Relaxed structures from a DFT study of these cases:
- the sublimation Zn2(C8H18NO)2(Et)2(s) → Zn2(C8H18NO)2(Et)2(g) (C8H18NO has SMILES CC(CN(C)C)C(C)(C)[O-]); molecular crystal, 2 formula units per primitive cell
- the sublimation 1/2 Zn2(C8H18NO)2(Et)2(s) → ZnC10H23NO(g) (C8H18NO has SMILES CC(CN(C)C)C(C)(C)[O-]); molecular crystal, 2 formula units per primitive cell
- gaseous Zn2(C8H18NO)2(Et)2 in the saturated vapor over solid Zn2(C8H18NO)2(Et)2 (C8H18NO has SMILES CC(CN(C)C)C(C)(C)[O-]); molecular crystal, 2 formula units per primitive cell
- gaseous ZnC10H23NO in the saturated vapor over solid Zn2(C8H18NO)2(Et)2 (C8H18NO has SMILES CC(CN(C)C)C(C)(C)[O-]); molecular crystal, 2 formula units per primitive cell
- gaseous Zn2(C8H18NO)2(Et)2 (C8H18NO has SMILES CC(CN(C)C)C(C)(C)[O-]); 2 formula units per primitive cell
- gaseous ZnC10H23NO, the monomer of Zn2(C8H18NO)2(Et)2 (C8H18NO has SMILES CC(CN(C)C)C(C)(C)[O-]); 2 formula units per primitive cell

They can include metastable forms, forms that only their symmetry keeps from distorting, and reference structures, such as a clean host or a free molecule. Many lattices were held, and may come from another functional.

The crystal (ZnC10H23NO), relaxed in rev-vdW-DF2 with the lattice free:
{"group": "P2_1/c", "cell": {"a": 8.195, "b": 9.243, "c": 16.531, "beta": 108.89}, "sites": [["C", "4e", 0.0395, 0.5047, 0.8847], ["C", "4e", 0.1289, 0.6033, 0.7212], ["C", "4e", 0.1718, 0.7493, 0.8884], ["C", "4e", 0.1828, 0.123, 0.0074], ["C", "4e", 0.2035, 0.5857, 0.8852], ["C", "4e", 0.2583, 0.5495, 0.8055], ["C", "4e", 0.2898, 0.112, 0.2942], ["C", "4e", 0.3704, 0.174, 0.042], ["C", "4e", 0.3959, 0.617, 0.1507], ["C", "4e", 0.4411, 0.1646, 0.839], ["H", "4e", 0.0022, 0.0443, 0.5623], ["H", "4e", 0.0032, 0.5485, 0.7073], ["H", "4e", 0.0484, 0.7171, 0.3414], ["H", "4e", 0.0634, 0.1125, 0.3941], ["H", "4e", 0.068, 0.0216, 0.6753], ["H", "4e", 0.0921, 0.2076, 0.013], ["H", "4e", 0.1071, 0.7206, 0.7224], ["H", "4e", 0.1455, 0.0939, 0.9391], ["H", "4e", 0.1565, 0.0262, 0.0407], ["H", "4e", 0.167, 0.7228, 0.4524], ["H", "4e", 0.1759, 0.5809, 0.6671], ["H", "4e", 0.1768, 0.1749, 0.2963], ["H", "4e", 0.2768, 0.6879, 0.3772], ["H", "4e", 0.2845, 0.6729, 0.1062], ["H", "4e", 0.2995, 0.1285, 0.2291], ["H", "4e", 0.325, 0.1155, 0.8473], ["H", "4e", 0.3804, 0.6092, 0.8156], ["H", "4e", 0.385, 0.5019, 0.1331], ["H", "4e", 0.3925, 0.6293, 0.217], ["H", "4e", 0.4058, 0.195, 0.1116], ["H", "4e", 0.4404, 0.1443, 0.7727], ["H", "4e", 0.4449, 0.6125, 0.616], ["H", "4e", 0.4571, 0.0861, 0.0359], ["N", "4e", 0.444, 0.179, 0.3568], ["O", "4e", 0.3391, 0.5471, 0.9612], ["Zn", "4e", 0.434, 0.1528, 0.4885]]}

A free molecule (20 C, 46 H, 2 N, 2 O and 2 Zn atoms), relaxed in rev-vdW-DF2:
72
pbc="F F F"
H -4.144 -2.133 2.658
H -2.85 -2.119 3.874
H -2.879 -3.375 2.614
H 4.144 2.133 -2.658
H 2.85 2.119 -3.874
H 2.879 3.375 -2.614
H 0.972 -1.621 3.308
H -0.571 -1.98 4.127
H -0.198 -0.319 3.584
H -0.923 -3.433 0.65
H -0.761 -3.852 2.382
H 0.658 -3.29 1.467
H -0.972 1.621 -3.308
H 0.571 1.98 -4.127
H 0.198 0.319 -3.584
H 0.923 3.433 -0.65
H 0.761 3.852 -2.382
H -0.658 3.29 -1.467
H 1.526 3.11 4.119
H 1.561 1.359 3.836
H 0.015 2.186 4.062
H -1.526 -3.11 -4.119
H -1.561 -1.359 -3.836
H -0.015 -2.186 -4.062
H -2.534 -1.629 0.849
H 2.534 1.629 -0.849
H -4.012 0.875 0.075
H -2.579 -0.043 -0.517
H -2.635 1.713 -0.734
H -3.72 2.472 1.949
H -2.328 3.2 1.077
H -2.107 2.584 2.737
H 4.012 -0.875 -0.075
H 2.579 0.043 0.517
H 2.635 -1.713 0.734
H 3.72 -2.472 -1.949
H 2.328 -3.2 -1.077
H 2.107 -2.584 -2.737
H -3.738 0.088 2.328
H -2.206 0.335 3.189
H 3.738 -0.088 -2.328
H 2.206 -0.335 -3.189
H 1.937 2.629 1.668
H 0.414 3.474 1.881
H -1.937 -2.629 -1.668
H -0.414 -3.474 -1.881
O -0.034 -0.879 0.984
O 0.034 0.879 -0.984
C -3.068 -2.312 2.811
C 3.068 2.312 -2.811
C -0.103 -1.384 3.328
C -0.428 -3.158 1.595
C 0.103 1.384 -3.328
C 0.428 3.158 -1.595
C 1.011 2.283 3.596
C -1.011 -2.283 -3.596
C -2.238 -1.403 1.89
C 2.238 1.403 -1.89
C -0.703 -1.688 1.949
C 0.703 1.688 -1.949
C -2.909 0.896 -0.054
C -2.624 2.411 1.782
C 2.909 -0.896 0.054
C 2.624 -2.411 -1.782
C -2.631 0.048 2.212
C 2.631 -0.048 -2.212
C 0.918 2.51 2.08
C -0.918 -2.51 -2.08
N -2.24 1.098 1.24
N 2.24 -1.098 -1.24
Zn -0.011 1.121 1.018
Zn 0.011 -1.121 -1.018

A free molecule (20 C, 46 H, 2 N, 2 O and 2 Zn atoms), relaxed in rev-vdW-DF2:
72
pbc="F F F"
H 2.713 3.234 3.255
H 3.465 3.539 1.671
H 4.126 2.289 2.741
H -4.079 -2.132 -2.614
H -2.714 -3.173 -3.069
H -3.506 -3.376 -1.488
H -0.807 3.384 1.595
H 0.562 3.781 2.668
H -0.321 2.235 2.855
H 1.806 4.242 0.452
H 0.473 3.602 -0.538
H 2.104 2.891 -0.684
H 0.361 -2.307 -2.658
H 0.777 -3.437 -1.357
H -0.596 -3.801 -2.436
H -2.152 -2.744 0.852
H -1.889 -4.138 -0.239
H -0.551 -3.528 0.765
H -4.205 0.089 2.952
H -3.739 -0.431 1.323
H -3.319 1.196 1.885
H 3.466 -0.416 -4.027
H 2.693 -1.591 -2.946
H 1.724 -0.716 -4.138
H 2.834 1.231 0.918
H -2.758 -1.083 -0.807
H 3.344 -1.536 1.955
H 2.498 -0.802 0.545
H 1.921 -2.344 1.198
H 2.138 -1.71 4.117
H 0.758 -2.467 3.251
H 0.488 -1.004 4.237
H -3.135 1.646 -1.975
H -2.357 0.947 -0.509
H -1.706 2.435 -1.21
H -1.849 1.694 -4.1
H -0.462 2.422 -3.219
H -0.23 0.911 -4.139
H 2.974 0.412 3.342
H 1.33 1.033 3.59
H -2.813 -0.351 -3.267
H -1.195 -1.057 -3.452
H -2.175 -1.431 3.073
H -1.775 0.185 3.64
H 3.169 0.586 -1.722
H 2.221 1.473 -2.902
O 0.255 1.256 0.454
O -0.2 -1.228 -0.29
C 3.192 2.753 2.386
C -3.178 -2.633 -2.227
C 0.062 2.964 2.123
C 1.378 3.323 0.024
C -0.065 -2.992 -1.91
C -1.43 -3.227 0.173
C -3.394 0.142 2.202
C 2.559 -0.607 -3.424
C 2.275 1.695 1.751
C -2.213 -1.606 -1.615
C 0.989 2.294 1.098
C -0.972 -2.249 -0.92
C 2.358 -1.374 1.471
C 1.196 -1.509 3.565
C -2.171 1.471 -1.454
C -0.935 1.473 -3.511
C 2.012 0.625 2.824
C -1.874 -0.59 -2.718
C -2.053 -0.386 2.734
C 2.292 0.496 -2.389
N 1.441 -0.67 2.381
N -1.255 0.693 -2.304
Zn -0.554 -0.289 1.448
Zn 0.678 0.293 -1.26

A free molecule (10 C, 23 H, 1 N, 1 O and 1 Zn atoms), relaxed in rev-vdW-DF2:
36
pbc="F F F"
H -2.506 -3.249 -3.089
H -2.969 -2.634 -1.491
H -1.299 -3.133 -1.797
H 2.671 1.298 2.381
H 1.332 0.474 3.207
H 1.315 2.243 3.023
H -2.365 0.08 2.078
H -0.87 -0.147 3.027
H -1.067 -0.955 1.446
H -0.66 3.359 1.583
H -0.886 2.439 3.105
H -2.222 2.578 1.927
H -2.714 -0.726 -3.156
H -1.055 -1.215 -3.482
H 1.127 2.03 0.555
H 2.743 0.658 -1.702
H 1.251 1.65 -1.538
H 1.368 0.426 -2.831
H 2.583 -1.799 -1.23
H 1.178 -1.885 -2.346
H 1.012 -2.451 -0.66
H 2.525 -0.093 0.578
H 1.086 -0.997 1.087
O -1.278 1.311 -0.014
Zn -1.204 -0.041 -1.25
C -2.166 -2.622 -2.246
C 1.579 1.303 2.523
C -1.272 -0.027 2.007
C -1.133 2.471 2.033
C -1.828 -1.19 -2.693
C 0.858 1.154 1.174
C -0.701 1.203 1.28
C 1.636 0.654 -1.789
C 1.48 -1.695 -1.307
C 1.412 -0.114 0.51
N 1.039 -0.355 -0.901

A free molecule (10 C, 23 H, 1 N, 1 O and 1 Zn atoms), relaxed in rev-vdW-DF2:
36
pbc="F F F"
H 2.277 -2.857 -1.826
H 3.703 -1.812 -1.766
H 3.221 -2.571 -3.295
H -2.484 0.416 2.851
H -2.868 1.58 1.566
H -1.814 2.057 2.917
H -0.496 3.167 -1.071
H -1.995 2.775 -0.185
H -1.242 1.567 -1.263
H 0.78 2.695 2.403
H -0.664 3.61 1.865
H 0.87 3.729 0.957
H 1.115 -1.167 -3.357
H 2.542 -0.138 -3.303
H -0.08 0.424 2.188
H 0.028 -2.578 1.66
H 1.163 -1.186 1.567
H 1.363 -2.571 0.461
H -1.51 -2.97 -0.312
H -0.074 -2.876 -1.387
H -1.461 -1.785 -1.658
H -1.873 -1.152 1.306
H -1.988 -0.15 -0.152
O 1.093 1.391 0.095
Zn 1.218 0.067 -1.169
C 2.832 -2.085 -2.382
C -2.067 1.232 2.239
C -1.032 2.369 -0.535
C 0.218 3.048 1.523
C 1.959 -0.863 -2.711
C -0.841 0.745 1.452
C -0.141 1.863 0.613
C 0.626 -1.939 0.977
C -0.854 -2.285 -0.889
C -1.291 -0.476 0.638
N -0.234 -1.278 -0.018
